Relaxed crystal structures

Ca3Ag2Al7 (R-3m), relaxed in PBE:
{"group": "R-3m", "cell": {"a": 5.636, "c": 26.847}, "sites": [["Ca", "3a", 0, 0, 0], ["Ca", "6c", 0, 0, 0.1433], ["Ag", "6c", 0, 0, 0.3357], ["Al", "3b", 0, 0, 0.5], ["Al", "18h", 0.1696, 0.8304, 0.4155]]}

Sc2AgAl (Fm-3m), relaxed in PBE:
{"group": "Fm-3m", "cell": {"a": 6.864}, "sites": [["Sc", "8c", 0.25, 0.25, 0.25], ["Ag", "4a", 0, 0, 0], ["Al", "4b", 0.5, 0.5, 0.5]]}

Ca3Al (Cmcm), relaxed in PBE:
{"group": "Cmcm", "cell": {"a": 4.013, "b": 13.614, "c": 10.155}, "sites": [["Ca", "8f", 0, 0.1425, 0.056], ["Ca", "4c", 0, 0.4401, 0.25], ["Al", "4c", 0, 0.7581, 0.25]]}

Ca3Ag (Pnma), relaxed in PBE:
{"group": "Pnma", "cell": {"a": 8.035, "b": 9.972, "c": 6.862}, "sites": [["Ca", "4c", 0.0323, 0.25, 0.8656], ["Ca", "8d", 0.1782, 0.0604, 0.3427], ["Ag", "4c", 0.8799, 0.25, 0.4475]]}

Ca6AgAl (Pmn21), relaxed in PBE:
{"group": "Pmn2_1", "cell": {"a": 9.862, "b": 8.431, "c": 6.679}, "sites": [["Ca", "2a", 0, 0.785, 0.866], ["Ca", "2a", 0, 0.28, 0.6032], ["Ca", "4b", 0.1913, 0.9207, 0.3419], ["Ca", "4b", 0.19, 0.4299, 0.1342], ["Ag", "2a", 0, 0.6275, 0.4318], ["Al", "2a", 0, 0.1322, 0.0535]]}

Ca9Ag (Cmcm), relaxed in PBE:
{"group": "Cmcm", "cell": {"a": 4.085, "b": 13.283, "c": 28.843}, "sites": [["Ca", "4c", 0, 0.2815, 0.25], ["Ca", "8f", 0, 0.9922, 0.1856], ["Ca", "8f", 0, 0.7108, 0.1406], ["Ca", "8f", 0, 0.422, 0.078], ["Ca", "8f", 0, 0.1432, 0.0306], ["Ag", "4c", 0, 0.6044, 0.25]]}

CaSc5Al2 (Amm2), relaxed in PBE:
{"group": "Amm2", "cell": {"a": 5.111, "b": 6.466, "c": 11.107}, "sites": [["Ca", "2a", 0, 0, 0.828], ["Al", "2a", 0, 0, 0.3309], ["Sc", "4d", 0, 0.2568, 0.0834], ["Al", "2b", 0.5, 0, 0.6553], ["Sc", "2b", 0.5, 0, 0.1654], ["Sc", "4e", 0.5, 0.2653, 0.9133]]}

Ca9Al (Cmcm), relaxed in PBE:
{"group": "Cmcm", "cell": {"a": 4.04, "b": 13.498, "c": 28.862}, "sites": [["Ca", "4c", 0, 0.3018, 0.25], ["Ca", "8f", 0, 1.0029, 0.184], ["Ca", "8f", 0, 0.7208, 0.143], ["Ca", "8f", 0, 0.4253, 0.0759], ["Ca", "8f", 0, 0.1473, 0.0327], ["Al", "4c", 0, 0.6212, 0.25]]}

Ca9Ag (Cmcm), relaxed in PBE:
{"group": "Cmcm", "cell": {"a": 4.068, "b": 77.313, "c": 4.966}, "sites": [["Ag", "4c", 0, 0.0105, 0.25], ["Ca", "4c", 0, 0.4796, 0.25], ["Ca", "4c", 0, 0.0504, 0.25], ["Ca", "4c", 0, 0.4227, 0.25], ["Ca", "4c", 0, 0.1038, 0.25], ["Ca", "4c", 0, 0.3696, 0.25], ["Ca", "4c", 0, 0.1569, 0.25], ["Ca", "4c", 0, 0.3165, 0.25], ["Ca", "4c", 0, 0.2101, 0.25], ["Ca", "4c", 0, 0.2633, 0.25]]}
